Relaxed surfaces of Ca2Zn6Rh (R-3m)

Miller indices refer to the conventional cell with roughly a = 5.4 Å, c = 38.3 Å. A slab's termination, or an adsorbate's site, needn't be the most stable one. Unless it was free, the lattice is the bulk crystal's, which may come from another functional.

A (0001) slab (8 Ca, 4 Rh and 24 Zn atoms), relaxed in r2SCAN:
36
Lattice="5.3489 0 0 0 9.2645 0 0 0 27.855" pbc="T T F"
Zn 0 0.016 7.791
Ca 2.674 1.517 7.834
Ca 0 6.209 7.95
Zn 0 1.675 9.698
Zn 1.324 3.876 9.739
Zn 4.025 3.876 9.739
Zn 1.397 8.421 9.712
Zn 3.952 8.421 9.712
Zn 2.674 6.123 9.764
Ca 2.674 1.534 11.727
Zn 0 0.009 11.754
Ca 0 6.171 11.771
Rh 2.674 7.697 11.845
Rh 0 3.122 11.904
Zn 2.674 4.598 11.867
Zn 0 1.544 13.927
Zn 2.674 6.176 13.927
Zn 1.332 8.492 13.876
Zn 4.017 8.492 13.876
Zn 1.332 3.861 13.979
Zn 4.017 3.861 13.979
Rh 2.674 4.656 16.01
Zn 2.674 7.754 15.988
Rh 0 9.231 15.951
Ca 2.674 1.555 16.128
Zn 0 3.079 16.101
Ca 0 6.181 16.084
Zn 1.397 3.932 18.143
Zn 3.952 3.932 18.143
Zn 2.674 6.229 18.09
Zn 1.324 8.477 18.116
Zn 4.025 8.477 18.116
Zn 0 1.414 18.157
Ca 0 6.143 19.905
Ca 2.674 1.571 20.021
Zn 0 3.072 20.064

A (0001) slab (4 Ca, 2 Rh and 12 Zn atoms), relaxed in r2SCAN with the first 9 atoms held:
18
Lattice="5.3489 0 0 -2.6744 4.6322 0 0 0 27.2494" pbc="T T F"
Zn 0 0 11.814
Ca 2.674 1.544 11.845
Rh 0 3.088 11.865
Zn 0 1.544 13.927
Zn -1.337 3.86 13.927
Zn 1.337 3.86 13.927
Rh 0 0 15.99
Ca 2.674 1.544 16.01
Zn 0 3.088 16.041
Ca 2.674 1.544 7.658
Zn 0 0 7.817
Zn 0 1.6 9.747
Zn -1.289 3.832 9.747
Zn 1.289 3.832 9.747
Zn 0 1.518 18.134
Zn -1.36 3.873 18.134
Zn 1.36 3.873 18.134
Ca 2.674 1.544 19.824

A (01-12) slab (24 Ca, 12 Rh and 72 Zn atoms), relaxed in r2SCAN:
108
Lattice="10.6977 0 0 0 13.2012 0 0 0 28.5312" pbc="T T F"
Zn 10.683 5.539 7.717
Zn 5.34 12.12 7.802
Ca 2.606 0.766 8.228
Ca 8.187 0.778 8.201
Ca 2.853 4.614 8.302
Ca 7.834 4.702 8.341
Zn 4.711 9.77 8.447
Zn 0.006 2.974 8.484
Zn 5.384 2.717 8.581
Zn 1.458 7.458 8.668
Zn 9.276 7.476 8.677
Zn 4.045 7.462 8.875
Zn 6.62 7.962 8.86
Zn 0.049 9.563 8.946
Rh 5.581 0.435 9.702
Rh 0.071 0.654 9.745
Zn 6.815 11.353 9.813
Zn 1.302 11.614 9.813
Zn 9.479 11.631 9.862
Rh 2.582 9.396 9.959
Zn 3.963 11.627 9.966
Rh 8.327 9.339 10.16
Ca 5.34 5.336 10.532
Ca 0.009 5.427 10.519
Zn 9.317 2.538 10.649
Zn 1.468 2.606 10.615
Zn 4.037 2.401 10.703
Zn 6.747 2.521 10.724
Zn 8.003 6.908 10.945
Zn 2.697 6.967 10.996
Zn 7.985 0.238 11.105
Zn 2.568 0.251 11.206
Ca 5.347 9.026 11.505
Ca 0.072 8.943 11.733
Zn 8.023 4.473 11.929
Zn 2.688 4.458 11.968
Zn 2.625 10.963 12.041
Zn 8.083 11.042 12.09
Ca 5.345 13.063 12.596
Ca 10.641 13.079 12.584
Zn 8 8.605 12.939
Zn 2.772 8.585 13.048
Zn 8.027 1.914 13.057
Zn 2.691 1.977 13.051
Zn 6.671 6.389 13.242
Ca 0.007 3.5 13.309
Zn 4.039 6.347 13.25
Zn 1.327 6.401 13.281
Zn 9.39 6.397 13.275
Ca 5.351 3.502 13.359
Rh 2.66 12.715 13.903
Rh 8.03 12.679 14.078
Zn 4.026 10.536 14.226
Zn 9.346 10.449 14.305
Zn 1.337 10.492 14.266
Zn 6.686 10.492 14.266
Rh 5.342 8.305 14.453
Rh 0.014 8.269 14.628
Ca 2.668 4.283 15.222
Ca 8.021 4.281 15.172
Zn 1.348 1.382 15.25
Zn 3.982 1.387 15.256
Zn 6.701 1.394 15.289
Zn 9.333 1.436 15.281
Zn 10.681 5.806 15.481
Zn 5.345 5.869 15.474
Zn 10.6 12.399 15.483
Zn 5.373 12.379 15.592
Ca 2.731 7.905 15.947
Ca 8.027 7.921 15.935
Zn 5.289 9.942 16.442
Zn 0.049 10.021 16.491
Zn 5.349 3.311 16.602
Zn 10.685 3.325 16.563
Ca 2.603 12.041 16.798
Ca 8.025 11.958 17.026
Zn 0.107 7.532 17.325
Zn 5.387 7.545 17.426
Zn 10.676 0.816 17.535
Zn 5.369 0.875 17.586
Zn 6.626 5.262 17.807
Zn 9.335 5.382 17.828
Zn 1.207 5.177 17.916
Zn 4.055 5.245 17.882
Ca 2.666 2.356 18.012
Ca 8.032 2.447 17.999
Rh 5.045 11.646 18.371
Zn 9.41 9.357 18.565
Rh 0.092 11.588 18.572
Zn 1.372 9.371 18.718
Zn 3.893 9.353 18.669
Zn 6.557 9.631 18.719
Rh 2.604 7.129 18.787
Rh 7.792 7.348 18.829
Zn 2.625 11.422 19.585
Zn 9.327 0.321 19.656
Zn 6.752 13.023 19.671
Zn 1.217 0.325 19.863
Zn 4.096 0.307 19.854
Zn 7.988 5.066 19.95
Zn 2.669 4.809 20.047
Zn 8.662 11.215 20.084
Ca 5.538 3.081 20.19
Ca 10.519 3.169 20.229
Ca 0.068 7.017 20.303
Ca 5.185 7.005 20.33
Zn 8.032 8.864 20.729
Zn 2.69 2.244 20.815

A (11-20) slab (16 Ca, 8 Rh and 48 Zn atoms), relaxed in r2SCAN:
72
Lattice="9.2645 0 0 3.0882 12.835 0 0 0 25.7177" pbc="T T F"
Zn 2.42 3.952 7.706
Zn 9.961 8.891 7.727
Zn 10.003 12.68 7.899
Ca 9.111 5.822 8.323
Ca 3.18 6.988 8.354
Zn 4.771 4.307 8.733
Zn 7.637 8.552 8.798
Zn 6.014 2.126 8.901
Ca 3.072 10.767 8.948
Zn 4.538 0.044 8.953
Ca 9.269 2.029 8.959
Zn 6.169 6.425 8.973
Zn 6.381 10.693 9.188
Rh 9.077 10.714 9.221
Rh 3.279 2.258 9.302
Zn 2.277 0.047 10.082
Zn 7.026 4.174 10.09
Zn 5.315 8.58 10.089
Zn 2.147 4.36 10.173
Zn 10.1 8.524 10.203
Zn 6.918 0.025 10.367
Ca 4.556 5.794 11.429
Ca 7.751 7.005 11.443
Rh 4.705 10.765 11.389
Zn 0.035 0.009 11.488
Zn 1.714 2.156 11.502
Zn 9.209 4.204 11.466
Zn 10.792 6.44 11.513
Zn 3.121 8.618 11.451
Zn 10.731 10.67 11.492
Rh 7.717 2.07 11.621
Ca 4.736 2.094 11.667
Ca 7.748 10.735 11.77
Zn 6.913 4.253 12.768
Zn 5.391 8.616 12.763
Zn 5.476 12.805 12.761
Zn 2.281 4.253 12.949
Zn 10.023 8.616 12.954
Zn 10.108 12.805 12.957
Ca 3.116 10.735 13.948
Rh 3.085 2.07 14.097
Ca 9.368 2.094 14.051
Zn 4.667 0.009 14.23
Zn 6.347 2.156 14.216
Zn 6.16 6.44 14.205
Zn 6.099 10.67 14.226
Zn 4.577 4.204 14.252
Ca 9.188 5.794 14.289
Ca 3.119 7.005 14.275
Zn 7.753 8.618 14.266
Rh 9.338 10.765 14.329
Zn 2.286 0.025 15.351
Zn 6.78 4.36 15.545
Zn 5.468 8.524 15.515
Zn 6.909 0.047 15.636
Zn 2.394 4.174 15.628
Zn 9.947 8.58 15.628
Rh 7.912 2.258 16.415
Rh 4.445 10.714 16.497
Zn 11.013 10.693 16.529
Zn 10.801 6.425 16.745
Zn 9.17 0.044 16.765
Ca 4.637 2.029 16.759
Zn 1.382 2.126 16.817
Ca 7.705 10.767 16.77
Zn 3.005 8.552 16.92
Zn 9.404 4.307 16.985
Ca 4.478 5.822 17.395
Ca 7.813 6.988 17.364
Zn 5.371 12.68 17.819
Zn 7.052 3.952 18.011
Zn 5.329 8.891 17.991

A (10-11) slab (24 Ca, 12 Rh and 72 Zn atoms), relaxed in r2SCAN:
108
Lattice="5.3489 0 0 0 25.855 0 0 0 28.8173" pbc="T T F"
Zn 2.674 0.376 7.793
Ca 2.674 7.175 7.82
Ca 0 20.163 7.802
Ca 2.674 10.979 7.944
Ca 0 24.021 7.923
Zn 0 9 7.972
Zn 2.674 21.915 7.992
Zn 0 2.469 9.051
Rh 2.674 2.463 9.106
Zn 1.355 17.589 9.145
Zn 3.994 17.589 9.145
Zn 1.331 4.626 9.2
Zn 4.018 4.626 9.2
Rh 0 15.482 9.225
Zn 2.674 15.421 9.328
Zn 0 11.169 9.408
Zn 2.674 24.099 9.451
Zn 0 6.844 9.626
Zn 2.674 19.786 9.604
Zn 1.288 13.344 9.771
Zn 4.061 13.344 9.771
Zn 1.329 0.459 9.976
Zn 4.02 0.459 9.976
Zn 1.38 9.087 10.24
Zn 3.969 9.087 10.24
Zn 1.288 22.032 10.24
Zn 4.061 22.032 10.24
Rh 2.674 11.377 10.742
Rh 0 24.318 10.798
Ca 0 19.28 11.243
Ca 2.674 6.375 11.272
Zn 2.674 17.545 11.644
Zn 0 4.629 11.673
Ca 2.674 2.695 11.898
Ca 0 15.576 11.884
Zn 2.674 13.569 12.082
Zn 0 0.636 12.233
Ca 0 11.444 12.35
Ca 2.674 24.368 12.401
Zn 2.674 9.38 12.488
Zn 0 22.302 12.503
Ca 0 7.741 12.746
Ca 2.674 20.655 12.734
Rh 2.674 15.778 13.524
Rh 0 2.848 13.574
Zn 1.348 5.054 13.904
Zn 4.001 5.054 13.904
Zn 2.674 11.549 13.885
Zn 1.326 17.983 13.889
Zn 4.023 17.983 13.889
Zn 0 24.478 13.935
Zn 1.349 0.836 14.447
Zn 4 0.836 14.447
Zn 2.674 7.294 14.409
Zn 1.349 13.752 14.37
Zn 4 13.752 14.37
Zn 0 20.221 14.409
Zn 2.674 3.038 14.932
Zn 1.348 9.533 14.914
Zn 4.001 9.533 14.914
Zn 0 15.965 14.882
Zn 1.326 22.46 14.928
Zn 4.023 22.46 14.928
Rh 0 11.74 15.244
Rh 2.674 24.664 15.293
Ca 0 6.846 16.071
Ca 2.674 19.788 16.083
Zn 2.674 5.207 16.329
Zn 0 18.14 16.314
Ca 2.674 16.075 16.416
Ca 0 3.143 16.467
Zn 0 13.952 16.585
Zn 2.674 1.018 16.736
Ca 2.674 11.893 16.919
Ca 0 24.866 16.934
Zn 0 9.958 17.145
Zn 2.674 22.898 17.174
Ca 2.674 8.213 17.545
Ca 0 21.163 17.574
Rh 0 16.124 18.019
Rh 2.674 3.211 18.075
Zn 1.38 5.5 18.577
Zn 3.969 5.5 18.577
Zn 1.288 18.41 18.577
Zn 4.061 18.41 18.577
Zn 1.329 14.129 18.841
Zn 4.02 14.129 18.841
Zn 1.288 1.243 19.046
Zn 4.061 1.243 19.046
Zn 0 7.744 19.191
Zn 2.674 20.656 19.213
Zn 0 3.419 19.41
Zn 2.674 16.343 19.366
Zn 2.674 25.021 19.489
Zn 1.331 9.961 19.617
Zn 4.018 9.961 19.617
Rh 0 24.96 19.592
Rh 2.674 12.124 19.711
Zn 1.355 22.853 19.672
Zn 3.994 22.853 19.672
Zn 0 12.118 19.766
Zn 0 5.587 20.845
Zn 2.674 18.527 20.825
Ca 2.674 3.609 20.873
Ca 0 16.421 20.894
Ca 2.674 7.412 20.998
Zn 2.674 14.211 21.024
Ca 0 20.279 21.015
